Relaxed structures: BN on WSeTe

In the stack, the two sheets are strained by up to about 3% to share a cell.

The stack (B13N13Se7Te7W7), relaxed in r2SCAN+rVV10:
47
Lattice="9.0336 0 0 -4.5168 7.8233 0 0 0 21.1533" pbc="T T F"
Se 3.872 0.745 6.997
Se 0.645 1.863 6.997
Se 6.452 2.98 6.997
Se 3.226 4.098 6.997
Se 0 5.216 6.998
Se -3.226 6.333 6.997
Se 2.581 7.451 6.997
W 0 0 8.614
W 5.807 1.118 8.613
W 2.581 2.235 8.612
W -0.645 3.353 8.614
W 5.162 4.47 8.613
W 1.936 5.588 8.614
W -1.29 6.706 8.614
Te 3.871 0.746 10.474
Te 0.647 1.863 10.474
Te 6.452 2.98 10.474
Te 3.226 4.096 10.474
Te 0 5.216 10.475
Te -3.226 6.333 10.474
Te 2.581 7.451 10.474
N 2.395 2.176 14.15
B 0.31 0.17 14.153
N 4.133 0.37 14.16
B 2.743 0.772 14.153
N 6.564 0.973 14.152
B 5.174 1.373 14.153
N -0.038 1.574 14.158
B 7.607 1.976 14.154
B 1.005 2.577 14.152
N 4.826 2.778 14.152
B 3.437 3.179 14.153
N -1.774 3.38 14.156
B 5.869 3.78 14.152
N 0.658 3.981 14.152
B -0.732 4.383 14.153
N 3.089 4.584 14.16
B 1.7 4.984 14.153
N 5.521 5.184 14.153
B 4.132 5.586 14.154
N -1.08 5.787 14.153
B -2.47 6.188 14.152
N 1.353 6.389 14.151
B -0.038 6.79 14.154
N 3.785 6.99 14.153
B 2.395 7.392 14.151
N -2.817 7.592 14.153
